Relaxed structures: In0.875Al0.125P/MgS on In0.25Ga0.75As(110)

Each layer is strained to the substrate's lattice, and an alloy is one quasirandom cell.

Bulk In0.875Al0.125P, strained in its (110) plane (2 Al, 14 In and 16 P atoms), relaxed in r2SCAN+rVV10:
32
Lattice="8.1459 0 0 0 11.52 0 0 0 8.3159" pbc="T T T"
P 6.106 9.98 0.935
P 2.046 4.309 1.031
P 6.099 4.281 1.039
In 4.089 5.795 1.018
In 8.129 5.798 1.017
P 2.037 10.071 1.041
In 4.095 11.509 1.023
In 8.122 11.501 1.022
P 8.138 1.398 3.118
In 2.061 2.858 3.136
In 6.088 2.857 3.135
P -0.001 7.221 3.125
P 4.074 7.193 3.117
In 2.053 8.681 3.141
In 6.093 8.687 3.138
P 4.086 1.307 3.224
P 2.037 4.338 5.206
P 6.11 4.311 5.197
In 4.089 5.801 5.218
In 8.13 5.807 5.216
P 2.136 10.16 5.2
Al 4.092 11.494 5.216
In 8.124 11.498 5.214
P 6.008 10.069 5.303
P 4.073 1.336 7.17
P 0.001 1.429 7.276
In 2.06 2.868 7.26
In 6.087 2.862 7.259
P 4.174 7.283 7.276
P 8.044 7.31 7.265
In 2.052 8.676 7.257
Al 6.092 8.673 7.26

A superlattice of the two layers (4 Al, 28 In, 32 Mg, 32 P and 32 S atoms), relaxed in r2SCAN:
128
Lattice="8.1459 0 0 0 11.52 0 0 0 32.3382" pbc="T T T"
P 2.041 10.083 0.939
P 2.042 4.28 1.004
P 6.108 4.291 0.978
P 6.109 10.08 0.988
In 0.004 0.005 1.106
In 4.073 5.745 1.114
In 4.073 0.005 1.163
In 0.004 5.745 1.154
P 0 1.5 3.137
In 6.09 2.961 3.128
P 0.001 7.323 3.134
P 4.074 7.289 3.105
In 2.055 8.797 3.109
In 2.063 2.964 3.174
In 6.093 8.798 3.168
P 4.082 1.414 3.282
In 8.124 0.063 5.228
P 2.037 4.443 5.238
P 6.111 4.403 5.204
In 4.093 5.904 5.222
In 8.128 5.908 5.232
P 2.137 10.239 5.202
Al 4.089 0.061 5.252
P 6.005 10.156 5.343
P 4.07 1.43 7.195
P 0.001 1.517 7.291
In 2.058 2.962 7.284
In 6.087 2.954 7.27
P 4.176 7.374 7.292
P 8.042 7.403 7.285
In 2.051 8.765 7.27
Al 6.092 8.766 7.294
P 6.105 10.072 9.281
In 4.092 0.08 9.357
In 8.122 0.074 9.36
P 2.044 4.402 9.37
P 6.098 4.371 9.37
In 4.087 5.887 9.353
In 8.127 5.888 9.351
P 2.036 10.159 9.373
P 4.084 1.404 11.547
P 8.138 1.491 11.46
In 2.059 2.957 11.475
In 6.089 2.953 11.471
P 4.073 7.276 11.459
P 8.144 7.305 11.459
In 2.051 8.77 11.477
In 6.093 8.773 11.477
Al 4.092 0.078 13.538
P 2.035 4.442 13.549
P 6.111 4.404 13.543
P 2.134 10.256 13.538
In 8.12 0.083 13.568
In 4.094 5.912 13.584
In 8.125 5.92 13.571
P 6.005 10.165 13.631
P 4.07 1.351 15.526
In 6.095 2.842 15.512
In 2.051 2.853 15.498
In 2.056 8.675 15.516
Al 6.088 8.721 15.54
P 8.031 7.371 15.645
P 0.003 1.434 15.698
P 4.189 7.327 15.679
S 6.104 9.979 17.519
S 2.04 4.333 17.616
S 6.103 4.301 17.639
Mg 4.087 5.73 17.617
Mg 8.127 5.741 17.577
Mg 4.075 11.437 17.581
S 2.04 10.058 17.692
Mg 8.14 11.42 17.653
Mg 2.034 2.782 19.542
Mg 6.108 8.515 19.535
S 4.077 1.383 19.551
S 8.14 1.384 19.601
Mg 6.11 2.78 19.57
S 0 7.139 19.595
S 4.071 7.145 19.615
Mg 2.035 8.523 19.603
S 2.037 4.249 21.514
S 6.108 4.256 21.529
Mg 0 5.652 21.54
Mg 4.072 5.651 21.55
S 2.037 10.026 21.539
S 6.109 10.02 21.481
Mg 0 11.422 21.547
Mg 4.072 11.427 21.518
S 4.074 1.376 23.485
S 8.144 1.38 23.499
Mg 2.037 2.778 23.48
Mg 6.109 2.779 23.487
S -0.001 7.141 23.49
S 4.074 7.142 23.495
Mg 2.037 8.541 23.491
Mg 6.109 8.547 23.46
S 2.037 4.259 25.437
S 6.109 4.26 25.441
S 2.037 10.022 25.443
S 6.109 10.017 25.427
Mg 0 5.663 25.451
Mg 4.074 5.662 25.451
Mg 0 11.419 25.452
Mg 4.074 11.422 25.45
S 0 1.376 27.41
S 4.074 1.373 27.42
Mg 2.038 2.775 27.394
Mg 6.11 2.774 27.393
S 0 7.139 27.414
S 4.074 7.139 27.409
Mg 2.038 8.537 27.393
Mg 6.109 8.54 27.391
S 2.038 4.262 29.342
S 6.11 4.263 29.335
S 2.038 10.022 29.337
S 6.11 10.018 29.349
Mg 0 5.648 29.368
Mg 4.075 5.647 29.358
Mg 0.001 11.404 29.36
Mg 4.075 11.41 29.385
S 0.001 1.414 31.285
S 4.075 1.412 31.328
Mg 2.037 2.808 31.315
Mg 6.112 2.807 31.303
S 0.001 7.151 31.317
S 4.075 7.161 31.295
Mg 2.037 8.555 31.299
Mg 6.113 8.561 31.326
